Relaxed surfaces of AgIn2AsS2 (Cc)

Miller indices refer to the conventional cell with roughly a = 7.2 Å, b = 12.6 Å, c = 7.2 Å, beta = 109.5°. A slab's termination, or an adsorbate's site, needn't be the most stable one. Unless it was free, the lattice is the bulk crystal's, which may come from another functional.

A (101) slab (10 Ag, 10 As, 20 In and 20 S atoms), relaxed in r2SCAN with the first 12 atoms held:
60
Lattice="11.7057 0 0 0 12.6244 0 0 0 23.004" pbc="T T F"
In 8.857 1.009 11.415
S 7.321 3.105 11.435
S 1.468 3.207 11.435
In 3.004 5.303 11.415
In 2.901 9.436 11.434
In 8.754 9.501 11.434
As 1.401 7.354 11.526
S 7.396 7.415 11.497
S 1.543 11.522 11.497
As 7.254 11.583 11.526
Ag 2.924 1.051 11.589
Ag 8.777 5.261 11.589
As 7.071 7.327 6.633
As 1.219 11.609 6.633
S 1.411 3.129 7.311
S 7.264 3.183 7.311
S 1.475 7.479 7.305
S 7.328 11.458 7.305
In 2.519 0.931 7.655
In 8.372 5.381 7.655
In 8.322 9.236 7.717
In 2.469 9.701 7.717
Ag 8.414 1.03 7.888
Ag 2.561 5.282 7.888
Ag 6.287 7.338 9.127
Ag 0.434 11.598 9.127
In 11.666 3.141 9.301
In 5.814 3.172 9.301
In 0.021 7.321 9.307
In 5.874 11.616 9.307
S 10.41 0.994 9.425
S 4.557 5.318 9.425
S 10.243 9.449 9.362
S 4.39 9.487 9.362
As 4.339 1.063 9.451
As 10.192 5.249 9.451
In 0.005 3.151 13.539
In 5.858 3.161 13.539
In 5.871 7.308 13.527
S 4.42 9.462 13.507
S 10.273 9.475 13.507
In 0.018 11.628 13.527
S 4.643 0.968 13.596
As 10.178 1.085 13.631
As 4.325 5.228 13.631
S 10.495 5.344 13.596
Ag 0.493 7.384 13.928
Ag 6.346 11.553 13.928
In 2.633 0.99 14.967
In 8.485 5.322 14.967
In 2.52 9.392 15.176
In 8.373 9.545 15.176
Ag 8.287 0.854 15.328
Ag 2.434 5.458 15.328
S 1.514 3.096 15.515
S 7.367 3.216 15.515
As 7.171 7.358 15.846
As 1.319 11.579 15.846
S 1.475 7.509 16.216
S 7.328 11.427 16.216

A (010) slab (4 Ag, 4 As, 8 In and 8 S atoms), relaxed in r2SCAN:
24
Lattice="7.1929 0 0 -2.2922 6.8598 0 0 0 25.0058" pbc="T T F"
As -0.101 2.677 6.823
S 2.547 5.924 7.351
In 6.916 0.309 7.717
Ag 2.09 3.421 7.797
In -0.977 3.352 9.163
S -1.038 5.948 9.328
S 3.749 2.481 9.434
In 1.391 6.77 9.376
S 0.06 2.628 11.337
Ag 0.104 0.09 11.54
In 2.447 3.363 11.493
As 2.638 5.944 11.462
As 3.785 2.514 13.543
Ag -1.042 3.52 13.466
In 1.301 6.793 13.512
S -1.086 6.058 13.668
In 2.537 3.34 15.63
S 2.603 5.911 15.572
S 0.108 2.518 15.678
In -2.123 6.781 15.843
Ag 0.944 6.851 17.209
In 5.77 3.739 17.289
S 3.694 2.494 17.655
As -1.247 6.107 18.183

A (101) slab (10 Ag, 10 As, 20 In and 20 S atoms), relaxed in r2SCAN with the first 24 atoms held:
60
Lattice="11.7057 0 0 0 12.6244 0 0 0 24.938" pbc="T T F"
In 8.857 1.009 11.242
In 3.004 5.303 11.242
S 7.321 3.105 11.262
S 1.468 3.207 11.262
S 7.396 7.415 11.323
In 2.901 9.436 11.26
In 8.754 9.501 11.26
S 1.543 11.522 11.323
Ag 2.924 1.051 11.415
Ag 8.777 5.261 11.415
As 1.401 7.354 11.352
As 7.254 11.583 11.352
In 5.943 7.322 13.349
In 0.09 11.615 13.349
S 4.481 1.103 13.431
In 11.693 3.124 13.368
In 5.84 3.189 13.368
S 10.334 5.209 13.431
S 4.407 9.417 13.369
S 10.26 9.52 13.369
As 10.193 1.042 13.46
As 4.34 5.271 13.46
Ag 0.01 7.364 13.523
Ag 5.863 11.573 13.523
As 5.454 1.049 7.726
Ag 7.95 1.204 8.195
As 9.757 5.308 8.81
S 10.269 1.153 9.125
S 4.412 5.113 9.162
S 10.081 9.395 9.167
S 4.281 9.595 9.175
In 5.611 2.986 9.409
In 5.655 11.651 9.363
In 11.218 7.23 9.628
In 11.195 3.459 9.673
Ag 5.423 7.404 9.732
Ag 11.297 11.468 9.752
S 7.4 3.123 15.364
S 1.517 3.182 15.4
In 2.945 1.026 15.503
In 8.719 5.382 15.456
S 1.74 7.305 15.506
In 8.661 9.358 15.456
In 2.995 9.483 15.543
As 1.43 11.544 15.547
S 7.588 11.646 15.479
As 7.033 7.362 15.71
Ag 9.161 1.089 15.868
Ag 3.56 5.437 15.925
In 11.419 7.318 16.867
In 5.567 11.628 16.868
In 11.319 3.137 17.087
In 5.523 3.263 17.136
Ag 11.169 11.748 17.178
S 4.689 9.43 17.287
S 10.272 9.414 17.368
As 4.313 1.07 17.76
As 10.097 5.298 17.754
S 4.85 5.328 17.966
S 10.313 1.212 18.074

A (110) slab (4 Ag, 4 As, 8 In and 8 S atoms), relaxed in r2SCAN with the first 8 atoms held:
24
Lattice="7.2326 0 0 1.1398 7.1749 0 0 0 25.7367" pbc="T T F"
S 7.15 3.964 11.147
Ag 1.19 6.205 11.535
S 3.63 5.812 12.153
Ag 3.667 0.88 12.535
S 6.107 0.578 13.202
In 7.174 2.814 13.452
S 2.394 2.433 14.196
In 3.63 4.71 14.391
S 1.098 3.878 7.079
In 2.221 5.784 7.961
S 4.705 5.543 8.206
In 4.597 0.57 8.803
In 1.057 2.696 9.22
As 7.105 0.383 9.286
As 3.349 2.166 10.328
In 4.732 4.341 10.525
As 6.019 4.212 15.276
In 7.163 6.562 15.456
As 2.413 6.2 16.103
In 2.554 1.222 16.647
S 4.916 0.789 17.142
Ag 6.657 2.627 17.216
Ag 2.02 4.348 17.647
S 1.451 2.257 18.552

A (33-1) slab (10 Ag, 10 As, 20 In and 20 S atoms), relaxed in r2SCAN with the first 12 atoms held:
60
Lattice="7.2649 0 0 0.1566 20.5812 0 0 0 22.9133" pbc="T T F"
S 5.175 4.217 11.402
S 2.767 7.74 11.424
In 0.434 13.717 11.366
In 5.377 17.147 11.408
In 2.77 0.04 11.486
S 0.394 0.786 11.452
Ag 0.31 3.331 11.531
Ag 5.18 6.761 11.531
In 2.792 10.331 11.454
As 0.354 11.135 11.537
As 5.241 14.565 11.547
S 2.935 18.03 11.474
As 0.047 0.796 6.688
As 2.716 17.924 6.702
S 0.257 11.179 7.103
S 2.886 7.665 7.27
S 5.188 4.205 7.418
S 5.131 14.615 7.366
In 2.387 20.301 7.56
In 0.232 3.034 7.781
Ag 2.363 10.123 7.758
In 4.803 17.047 7.809
In 5.002 6.642 7.921
Ag 7.35 13.532 7.883
Ag 6.697 0.094 9.11
Ag 1.83 17.322 9.073
In 1.56 6.902 9.213
In 6.57 10.485 9.195
S 3.892 0.775 9.31
S 6.477 18.038 9.34
In 3.907 3.302 9.414
S 4.06 11.157 9.398
In 4.029 13.765 9.401
S 1.705 14.678 9.447
As 1.558 4.331 9.538
As 6.463 7.87 9.561
In 4.076 3.331 13.5
S 1.694 4.417 13.47
S 6.503 7.843 13.483
S 4.066 11.144 13.476
S 1.696 14.522 13.511
In 6.581 20.464 13.484
In 1.575 6.964 13.56
In 1.67 17.197 13.624
As 3.954 0.763 13.666
As 6.44 17.88 13.674
Ag 6.581 10.473 13.814
Ag 4.374 13.889 13.845
In 0.053 3.223 14.923
In 4.974 6.683 14.99
In 2.52 10.147 15.063
In 7.33 13.576 15.09
Ag 2.582 19.979 15.224
Ag 4.902 16.546 15.256
S 0.391 0.909 15.459
S 2.731 17.623 15.748
As 5.129 4.242 15.783
As 2.698 7.675 15.821
S 0.549 11.278 15.925
S 5.327 14.253 16.132
